Relaxed point defects in Y2Si2O7 (P-1)

Each is one defect in a periodic cell, named by the atoms that it adds and removes. Nearby atoms may have rearranged, and its site needn't be the most stable one. Unless it was free, the lattice is the bulk crystal's, which may come from another functional.

One interstitial Te atom (O56Si16TeY16, charge -2), loosely relaxed in r2SCAN:
89
Lattice="-6.3989 -6.6304 -0.0028 -6.8168 6.6374 0.0143 0.2058 0.9297 -11.9933" pbc="T T T"
O -6.916 1.165 -11.985
O -11.801 1.336 -11.956
O -1.518 0.153 -11.891
O -9.122 0.34 -11.878
O -6.544 5.132 -11.057
Y -3.794 -0.335 -10.94
O -8.703 2.569 -10.873
O -1.814 2.554 -10.853
Y -5.906 2.964 -10.796
Y -10.812 -0.299 -10.717
Si -8.021 0.877 -10.675
Y -5.943 -3.925 -10.529
O -3.958 -2.553 -10.502
Si -7.61 6.251 -10.524
O -3.966 4.098 -10.427
Te -6.616 -1.226 -10.188
Si -3.051 2.886 -9.898
Si -9.872 2.953 -9.812
O -2.004 -0.922 -9.633
O -6.906 1.565 -9.57
O -4.019 1.585 -9.604
O -6.699 7.249 -9.649
O -10.953 1.796 -9.458
O -9.032 0.251 -9.447
O -8.895 -3.295 -8.359
O -9.151 3.275 -8.312
O -5.891 3.379 -8.139
O -5.801 -3.381 -7.973
O -10.988 -0.877 -8.029
O -4.319 -0.974 -7.907
Y -5.671 1.075 -7.889
Y -8.684 -0.939 -7.712
Y -12.267 1.084 -7.594
Y -2.12 -1.136 -7.462
O -1.363 1.038 -7.396
Si -5.527 4.65 -7.273
Si -5.359 -2.035 -7.218
O -7.825 1.083 -7.09
Si -2.376 2.237 -7.129
Si -8.924 2.233 -7.04
O -6.599 -1.117 -6.691
O -3.804 1.618 -6.739
O -6.772 5.581 -6.731
O -10.326 1.602 -6.562
O -4.467 -2.517 -5.88
O -8.426 3.313 -5.886
O -4.692 4.169 -5.92
O -8.312 -3.473 -5.847
O -9.108 -0.81 -5.434
O -2.505 -0.823 -5.286
O -6.116 -4.756 -5.075
O -6.298 1.964 -4.931
Si -10.461 -1.407 -4.821
Si -3.909 -1.427 -4.772
O -4.898 -0.206 -4.605
Y -4.122 1.999 -4.552
Si -7.348 -3.815 -4.531
O -11.496 -0.236 -4.483
Si -7.566 2.867 -4.514
Y -7.166 -0.257 -4.437
Y -10.782 1.92 -4.365
Y -0.609 -0.235 -4.308
O -8.546 1.773 -3.775
O -6.917 -2.483 -3.749
O -1.865 1.727 -3.724
O -7.205 4.206 -3.702
O -10.272 -2.496 -3.606
O -3.802 -2.542 -3.545
O -8.881 -0.753 -2.469
O -4.261 1.685 -2.46
O -2.483 -0.723 -2.42
O -6.355 0.048 -2.369
O -0.029 0.112 -2.233
O -10.959 1.537 -2.173
Si -3.276 -2.074 -2.017
Si -9.852 -2.011 -2.023
Si -5.468 1.139 -1.542
Si -5.476 -5.507 -1.387
O -8.828 -3.096 -1.402
O -9.047 3.477 -1.429
Y -7.056 4.58 -1.395
Y -6.919 -1.903 -1.3
Y -8.723 1.206 -1.333
Y -2.315 1.273 -1.27
O -6.514 2.363 -1.169
O -4.838 4.752 -1.234
O -4.565 -1.904 -1.058
O -6.473 -4.277 -0.952
O -4.547 0.751 -0.223

One interstitial Te atom (O56Si16TeY16), loosely relaxed in r2SCAN:
89
Lattice="-6.3989 -6.6304 -0.0028 -6.8168 6.6374 0.0143 0.2058 0.9297 -11.9933" pbc="T T T"
Te -9.795 4.259 -11.975
O -11.57 1.421 -11.885
O -4.926 1.433 -11.931
O -6.304 -1.342 -11.047
O -6.56 5.307 -10.937
O -8.244 -3.807 -10.817
Y -5.984 -3.612 -10.65
Y -10.857 -0.303 -10.616
Si -7.38 -0.146 -10.605
Si -0.791 -0.091 -10.612
Y -4.287 -0.175 -10.492
Y -6.151 2.998 -10.536
O -4.173 4.113 -10.489
O -8.278 2.582 -10.208
O -3.892 -2.723 -10.053
Si -3.109 3.083 -9.855
O -8.669 -0.642 -9.788
O -6.21 -5.739 -9.747
O -2.097 -0.447 -9.743
O -6.375 0.774 -9.7
Si -9.644 2.82 -9.459
O -3.999 1.783 -9.412
O -10.498 1.491 -9.16
O -5.938 -3.182 -8.353
O -9.011 -3.026 -8.303
O -11.161 -0.809 -8.192
O -4.532 -0.733 -8.227
O -6.112 3.441 -8.21
O -9.252 3.55 -8.002
Y -2.221 -0.769 -7.64
Y -8.93 -0.701 -7.617
Y -12.318 1.262 -7.63
Y -5.71 1.273 -7.6
Si -5.52 -1.865 -7.537
O -1.372 1.3 -7.499
Si -5.69 4.745 -7.376
O -7.939 1.284 -7.306
Si -2.403 2.461 -7.122
O -6.739 -0.95 -6.965
Si -8.971 2.416 -6.868
O -6.908 5.7 -6.834
O -3.754 1.73 -6.607
O -10.327 1.625 -6.481
O -4.596 -2.398 -6.287
O -4.782 4.248 -6.094
O -8.202 -3.305 -5.875
O -8.387 3.343 -5.682
O -2.654 -0.681 -5.49
O -9.227 -0.789 -5.364
O -6.075 -4.754 -5.137
Si -4.01 -1.471 -5.1
O -6.243 1.896 -5.005
Si -10.579 -1.517 -4.848
O -5.042 -0.338 -4.665
Si -7.293 -3.799 -4.594
O -11.607 -0.354 -4.472
Y -7.271 -0.326 -4.372
Y -4.051 1.647 -4.353
Si -7.462 2.81 -4.432
Y -0.663 -0.317 -4.339
Y -10.762 1.716 -4.33
O -3.734 -2.604 -3.964
O -6.871 -2.495 -3.762
O -1.819 1.754 -3.776
O -8.451 1.679 -3.744
O -3.972 3.97 -3.667
O -7.045 4.128 -3.616
O -2.489 -0.542 -2.811
O -8.987 -0.839 -2.559
Si -3.34 -1.872 -2.508
O -6.606 0.168 -2.271
O -10.886 1.396 -2.227
O -4.314 1.59 -2.182
O -6.771 6.683 -2.222
Si -9.875 -2.14 -2.115
O -9.09 3.67 -1.917
O -4.703 -1.636 -1.754
O -8.808 -3.167 -1.481
Y -8.693 1.116 -1.483
Y -6.83 -2.053 -1.435
Si -12.192 1.036 -1.357
Si -5.602 1.09 -1.366
Y -2.126 1.25 -1.352
Y -6.998 4.555 -1.318
O -11.138 -1.88 -1.155
O -6.422 -4.363 -1.028
O -6.679 2.285 -0.923
O -1.411 -0.476 -0.084
O -8.053 -0.486 -0.04

One interstitial Te atom (O56Si16TeY16, charge +2), loosely relaxed in r2SCAN:
89
Lattice="-6.3989 -6.6304 -0.0028 -6.8168 6.6374 0.0143 0.2058 0.9297 -11.9933" pbc="T T T"
O -4.822 1.398 -11.968
Te -9.566 4.177 -11.957
O -11.545 1.441 -11.896
O -6.318 -1.326 -11.046
O -6.589 5.271 -11.008
O -1.892 2.795 -10.808
Y -6.095 -3.66 -10.621
Y -10.857 -0.284 -10.628
Si -7.401 -0.138 -10.626
Si -0.798 -0.118 -10.631
Y -4.321 -0.129 -10.455
Y -6.108 3.015 -10.54
O -4.186 4.124 -10.497
O -8.438 2.994 -10.429
O -4.005 -2.628 -10.282
O -6.208 -5.785 -9.761
O -8.693 -0.622 -9.81
O -2.114 -0.479 -9.758
Si -3.134 3.099 -9.833
O -6.442 0.853 -9.743
Si -9.767 2.965 -9.503
O -4.05 1.811 -9.394
O -10.513 1.589 -9.26
O -5.885 -3.155 -8.343
O -9.025 -3.001 -8.292
O -11.169 -0.772 -8.217
O -4.55 -0.718 -8.211
O -6.142 3.481 -8.246
O -9.357 3.63 -8.051
Y -8.937 -0.658 -7.63
Y -2.266 -0.64 -7.6
Y -12.323 1.266 -7.634
Y -5.733 1.32 -7.58
Si -5.514 -1.847 -7.48
O -7.98 1.361 -7.471
O -1.345 1.362 -7.544
Si -5.701 4.776 -7.4
Si -2.389 2.493 -7.11
O -6.741 -0.924 -6.918
Si -9.016 2.45 -6.947
O -6.917 5.726 -6.834
O -3.705 1.672 -6.625
O -10.339 1.611 -6.545
O -4.607 -2.387 -6.208
O -4.776 4.252 -6.134
O -8.2 -3.316 -5.831
O -8.45 3.307 -5.703
O -9.217 -0.784 -5.393
O -2.62 -0.753 -5.418
O -6.065 -4.799 -5.149
O -6.233 1.881 -5.144
Si -3.992 -1.494 -5.002
Si -10.56 -1.531 -4.881
Si -7.271 -3.847 -4.571
O -5.004 -0.341 -4.584
O -11.577 -0.371 -4.464
Si -7.439 2.779 -4.512
Y -7.231 -0.406 -4.416
Y -0.624 -0.339 -4.365
Y -10.736 1.68 -4.377
Y -4.04 1.656 -4.372
O -3.793 -2.628 -3.817
O -8.378 1.62 -3.787
O -1.805 1.702 -3.761
O -6.807 -2.558 -3.725
O -3.943 3.958 -3.694
O -7.003 4.096 -3.691
O -2.591 -0.595 -2.684
O -8.901 -0.891 -2.625
Si -3.219 -2.021 -2.389
O -6.461 0.033 -2.258
Si -9.813 -2.168 -2.156
O -10.862 1.438 -2.23
O -4.312 1.65 -2.196
O -6.746 6.688 -2.242
O -8.859 3.581 -1.893
Y -8.648 1.025 -1.596
O -8.754 -3.179 -1.486
Y -6.815 -2.114 -1.415
Si -12.173 1.041 -1.37
Si -5.561 1.075 -1.372
Y -6.831 4.573 -1.386
Y -2.145 1.227 -1.342
O -4.376 -2.174 -1.225
O -11.044 -1.854 -1.171
O -6.388 -4.361 -0.99
O -6.678 2.221 -0.922
O -8.074 -0.465 -0.055
O -1.392 -0.491 -0.104

One interstitial Te atom (O56Si16TeY16, charge +4), loosely relaxed in r2SCAN:
89
Lattice="-6.3989 -6.6304 -0.0028 -6.8168 6.6374 0.0143 0.2058 0.9297 -11.9933" pbc="T T T"
O -11.577 1.484 -11.865
O -1.713 0.291 -11.803
O -8.21 0.769 -11.756
Te -9.727 2.27 -11.314
O -6.402 -1.222 -11.224
O -6.573 5.317 -11.057
O -8.214 -3.782 -10.801
Y -4.267 -0.181 -10.825
Y -10.845 -0.57 -10.7
Si -7.447 -0.13 -10.577
Si -0.793 -0.148 -10.575
Y -6.029 2.937 -10.618
Y -6.138 -3.498 -10.543
O -3.775 -2.567 -10.467
O -4.155 3.971 -10.492
O -8.237 3.217 -10.312
O -6.296 -5.714 -9.772
O -8.635 -0.82 -9.771
O -6.414 0.841 -9.786
Si -3.073 2.983 -9.818
O -10.218 1.463 -9.736
O -1.932 -0.885 -9.547
O -3.859 1.602 -9.469
Si -9.236 4.201 -9.537
O -5.832 -3.192 -8.296
O -9.104 -3.034 -8.271
O -11.212 -0.775 -8.252
O -4.539 -0.804 -8.253
O -6.086 3.443 -8.287
O -9.392 3.809 -8.005
Y -5.774 1.254 -7.651
Y -8.985 -0.657 -7.618
Y -12.421 1.201 -7.603
O -8.03 1.377 -7.606
O -1.387 1.397 -7.563
Si -5.47 -1.882 -7.416
Si -5.738 4.756 -7.415
Y -2.454 -0.467 -7.316
Si -9.065 2.474 -7.085
Si -2.467 2.478 -7.103
O -6.73 -0.955 -6.892
O -6.978 5.699 -6.87
O -3.726 1.525 -6.671
O -10.395 1.63 -6.701
O -4.583 -2.356 -6.086
O -4.815 4.255 -6.12
O -8.499 3.271 -5.788
O -8.382 -3.406 -5.747
O -9.244 -0.799 -5.389
O -6.129 -4.833 -5.226
O -2.618 -0.8 -5.208
O -6.256 1.838 -5.244
Si -10.597 -1.518 -4.858
Si -4.004 -1.535 -4.782
Si -7.329 -3.931 -4.576
Si -7.474 2.733 -4.635
Y -7.216 -0.462 -4.484
Y -10.781 1.734 -4.462
O -11.606 -0.344 -4.448
O -4.991 -0.334 -4.442
Y -4.078 1.742 -4.42
Y -7.46 6.213 -4.228
O -8.426 1.566 -3.938
O -6.824 -2.618 -3.792
O -1.805 1.614 -3.709
O -7.07 3.975 -3.693
O -3.814 -2.688 -3.615
O -4.004 3.986 -3.648
O -8.887 -0.932 -2.512
O -2.338 -0.901 -2.457
O -4.263 1.508 -2.277
O -6.531 0.015 -2.235
O -10.896 1.406 -2.247
Si -9.862 -2.18 -2.09
Si -3.252 -2.188 -2.069
O -6.795 6.596 -2.094
Y -8.544 1.141 -1.823
Y -6.798 -2.221 -1.563
O -8.818 -3.239 -1.453
O -9.029 3.34 -1.478
Si -12.213 1.037 -1.412
Si -5.544 1.05 -1.447
Y -7.063 4.441 -1.412
Y -2.188 1.144 -1.312
O -11.112 -1.884 -1.103
O -4.52 -1.949 -1.103
O -6.42 -4.397 -0.987
O -6.624 2.224 -1.01
O -5.023 0.579 0.002

One interstitial Te atom (O56Si16TeY16, charge -1, atomic moments summing to 0.8 μB), loosely relaxed in r2SCAN:
89
Lattice="-6.3989 -6.6304 -0.0028 -6.8168 6.6374 0.0143 0.2058 0.9297 -11.9933" pbc="T T T"
O -6.998 1.004 -11.985
O -11.948 1.264 -11.959
O -1.523 0.168 -11.875
O -9.34 0.685 -11.881
O -6.537 5.128 -11.063
Y -3.76 -0.278 -10.982
Y -10.83 -0.317 -10.751
O -1.811 2.578 -10.844
Y -5.918 2.958 -10.764
Si -8.133 1.009 -10.732
O -8.595 2.719 -10.743
Y -5.961 -3.963 -10.521
O -4.023 -2.539 -10.488
Si -7.597 6.244 -10.523
O -3.995 4.082 -10.449
Te -6.473 -1.168 -10.101
Si -3.06 2.897 -9.897
Si -9.877 3.027 -9.775
O -2.005 -0.933 -9.651
O -8.895 0.004 -9.616
O -6.894 1.437 -9.616
O -4.008 1.587 -9.589
O -6.676 7.23 -9.633
O -10.846 1.756 -9.481
O -8.901 -3.269 -8.362
O -9.209 3.338 -8.258
O -5.909 3.384 -8.184
O -5.768 -3.369 -7.999
O -10.973 -0.872 -8.049
Y -5.676 1.083 -7.861
O -4.323 -0.957 -7.843
Y -8.682 -0.959 -7.67
Y -12.263 1.082 -7.572
Y -2.124 -1.079 -7.464
O -1.354 1.069 -7.413
Si -5.528 4.652 -7.304
Si -5.361 -2.036 -7.188
O -7.881 1.102 -7.186
Si -2.373 2.259 -7.132
Si -8.956 2.262 -7.019
O -6.769 5.585 -6.758
O -6.615 -1.124 -6.668
O -3.794 1.627 -6.739
O -10.343 1.605 -6.538
O -8.297 -3.451 -5.857
O -8.425 3.309 -5.865
O -4.693 4.167 -5.948
O -4.498 -2.543 -5.848
O -9.116 -0.802 -5.427
O -2.511 -0.839 -5.287
O -6.126 -4.778 -5.089
O -6.307 1.933 -4.974
Si -10.471 -1.418 -4.833
Si -3.91 -1.444 -4.764
O -4.895 -0.22 -4.585
Si -7.345 -3.824 -4.54
O -11.507 -0.253 -4.482
Y -4.126 1.973 -4.549
Si -7.557 2.849 -4.514
Y -7.166 -0.278 -4.422
Y -0.615 -0.257 -4.315
Y -10.801 1.907 -4.35
O -8.54 1.756 -3.773
O -6.897 -2.505 -3.739
O -1.875 1.73 -3.735
O -7.176 4.178 -3.693
O -10.261 -2.51 -3.622
O -3.784 -2.557 -3.538
O -8.852 -0.784 -2.463
O -2.473 -0.719 -2.424
O -6.343 0.064 -2.362
O -4.249 1.716 -2.436
O -0.043 0.127 -2.256
O -10.953 1.516 -2.148
Si -3.252 -2.076 -2.023
Si -9.84 -2.031 -2.042
Si -5.451 1.148 -1.537
Si -5.484 -5.523 -1.384
O -8.813 -3.08 -1.36
Y -8.716 1.211 -1.404
O -9.022 3.482 -1.424
Y -7.039 4.588 -1.392
Y -6.864 -1.938 -1.346
Y -2.281 1.284 -1.287
O -4.818 4.737 -1.235
O -4.543 -1.906 -1.067
O -6.527 2.325 -1.107
O -6.453 -4.271 -0.94
O -4.575 0.734 -0.205

One interstitial Te atom (O56Si16TeY16, charge +1, atomic moments summing to 0.7 μB), relaxed in r2SCAN:
89
Lattice="-6.3989 -6.6304 -0.0028 -6.8168 6.6374 0.0143 0.2058 0.9297 -11.9933" pbc="T T T"
Te -9.793 4.251 -11.974
O -11.568 1.437 -11.873
O -4.914 1.422 -11.929
O -6.303 -1.331 -11.041
O -6.586 5.288 -10.982
O -1.891 2.8 -10.815
Y -6.073 -3.637 -10.613
Y -10.859 -0.302 -10.615
Si -7.393 -0.148 -10.611
Si -0.799 -0.106 -10.623
Y -4.311 -0.148 -10.458
Y -6.154 3.004 -10.536
O -4.2 4.11 -10.485
O -8.381 2.79 -10.367
O -3.983 -2.715 -10.114
O -8.681 -0.654 -9.8
O -2.109 -0.486 -9.762
Si -3.139 3.084 -9.841
O -6.221 -5.767 -9.744
O -6.433 0.82 -9.706
Si -9.706 2.864 -9.485
O -4.032 1.789 -9.389
O -10.483 1.501 -9.184
O -5.943 -3.178 -8.327
O -9.022 -3.024 -8.301
O -11.167 -0.802 -8.196
O -4.549 -0.728 -8.218
O -6.138 3.456 -8.219
O -9.284 3.567 -8.037
Y -8.934 -0.698 -7.619
Y -2.231 -0.742 -7.631
Y -12.325 1.257 -7.616
Y -5.725 1.291 -7.583
Si -5.526 -1.858 -7.507
O -1.378 1.31 -7.514
O -7.963 1.302 -7.37
Si -5.699 4.753 -7.379
Si -2.405 2.468 -7.114
O -6.739 -0.935 -6.928
Si -8.989 2.425 -6.901
O -6.911 5.714 -6.828
O -3.75 1.724 -6.6
O -10.338 1.634 -6.495
O -4.594 -2.39 -6.26
O -4.788 4.248 -6.102
O -8.196 -3.303 -5.868
O -8.389 3.335 -5.709
O -2.643 -0.69 -5.475
O -9.232 -0.78 -5.371
O -6.072 -4.769 -5.143
Si -3.993 -1.48 -5.068
O -6.243 1.88 -5.043
Si -10.577 -1.522 -4.856
Si -7.284 -3.808 -4.591
O -5.019 -0.355 -4.6
O -11.604 -0.364 -4.457
Si -7.456 2.803 -4.463
Y -7.256 -0.347 -4.389
Y -0.657 -0.312 -4.354
Y -4.048 1.645 -4.35
Y -10.753 1.69 -4.34
O -3.702 -2.621 -3.93
O -6.844 -2.51 -3.752
O -8.433 1.673 -3.752
O -1.814 1.747 -3.773
O -3.961 3.97 -3.669
O -7.039 4.123 -3.642
O -2.501 -0.554 -2.784
O -8.95 -0.844 -2.582
Si -3.278 -1.918 -2.483
O -6.547 0.126 -2.265
O -10.873 1.431 -2.208
O -4.301 1.602 -2.169
O -6.761 6.711 -2.226
Si -9.843 -2.139 -2.129
O -9 3.66 -1.857
O -4.6 -1.844 -1.596
O -8.782 -3.165 -1.485
Y -8.672 1.092 -1.512
Y -6.828 -2.06 -1.434
Si -5.589 1.094 -1.359
Y -2.123 1.249 -1.354
Y -6.909 4.583 -1.356
Si -12.183 1.051 -1.347
O -11.091 -1.855 -1.154
O -6.395 -4.343 -0.988
O -6.68 2.276 -0.929
O -1.415 -0.492 -0.096
O -8.066 -0.476 -0.041

One interstitial Te atom (O56Si16TeY16, charge +3, atomic moments summing to 0.8 μB), relaxed in r2SCAN:
89
Lattice="-6.3989 -6.6304 -0.0028 -6.8168 6.6374 0.0143 0.2058 0.9297 -11.9933" pbc="T T T"
O -4.905 1.406 -11.936
O -11.547 1.503 -11.847
O -6.335 -1.305 -11.049
O -6.624 5.256 -11.028
O -1.966 2.756 -10.834
O -8.695 3.038 -10.813
Si -0.843 -0.148 -10.655
Y -6.203 -3.65 -10.566
Y -10.874 -0.301 -10.633
Si -7.444 -0.145 -10.623
Y -6.164 3.034 -10.578
O -4.243 4.105 -10.506
Y -4.407 -0.077 -10.39
O -4.138 -2.628 -10.16
O -2.184 -0.589 -9.852
O -6.283 -5.803 -9.766
O -8.718 -0.675 -9.811
Si -3.188 3.087 -9.841
O -6.531 0.89 -9.736
Si -9.823 2.943 -9.588
O -4.105 1.815 -9.365
O -10.5 1.549 -9.281
O -5.962 -3.168 -8.299
O -9.043 -3.031 -8.312
O -6.186 3.485 -8.262
O -11.179 -0.783 -8.221
O -4.597 -0.709 -8.198
O -9.227 3.56 -8.186
Y -8.944 -0.739 -7.617
Y -2.253 -0.722 -7.638
Y -12.357 1.251 -7.623
Y -5.77 1.333 -7.562
O -1.405 1.31 -7.569
Si -5.54 -1.855 -7.46
O -8.005 1.276 -7.442
Si -5.72 4.771 -7.409
Si -2.424 2.459 -7.122
Si -9.012 2.421 -6.992
O -6.75 -0.945 -6.85
O -6.924 5.734 -6.843
O -10.374 1.675 -6.551
O -3.758 1.691 -6.617
O -4.561 -2.387 -6.246
O -4.803 4.245 -6.134
O -8.218 -3.333 -5.858
O -8.401 3.315 -5.788
O -2.617 -0.723 -5.465
O -9.257 -0.769 -5.375
O -6.077 -4.804 -5.165
O -6.254 1.857 -5.109
Si -3.961 -1.503 -5.033
Si -10.589 -1.545 -4.874
Si -7.285 -3.847 -4.592
O -4.977 -0.386 -4.529
Si -7.476 2.778 -4.532
O -11.611 -0.397 -4.433
Y -7.23 -0.402 -4.44
Y -0.649 -0.328 -4.373
Y -10.74 1.622 -4.376
Y -4.058 1.657 -4.383
O -3.665 -2.665 -3.882
O -8.433 1.647 -3.794
O -1.818 1.706 -3.771
O -6.825 -2.556 -3.746
O -3.978 3.953 -3.676
O -7.098 4.081 -3.661
O -2.409 -0.661 -2.727
O -8.912 -0.887 -2.608
Si -3.185 -2.005 -2.458
O -6.51 0.065 -2.261
O -10.83 1.502 -2.152
O -4.267 1.544 -2.192
O -6.725 6.731 -2.222
Si -9.844 -2.155 -2.144
O -8.973 3.547 -1.674
Y -8.587 1.022 -1.581
O -8.795 -3.184 -1.484
Y -6.878 -2.087 -1.445
O -4.461 -1.997 -1.431
Si -5.559 1.067 -1.375
Y -2.123 1.225 -1.373
Y -6.857 4.582 -1.403
Si -12.173 1.07 -1.336
O -11.073 -1.824 -1.157
O -6.376 -4.317 -0.964
O -6.651 2.251 -0.967
Te -3.413 -3.343 -0.055
O -1.462 -0.557 -0.135
O -8.125 -0.469 -0.046
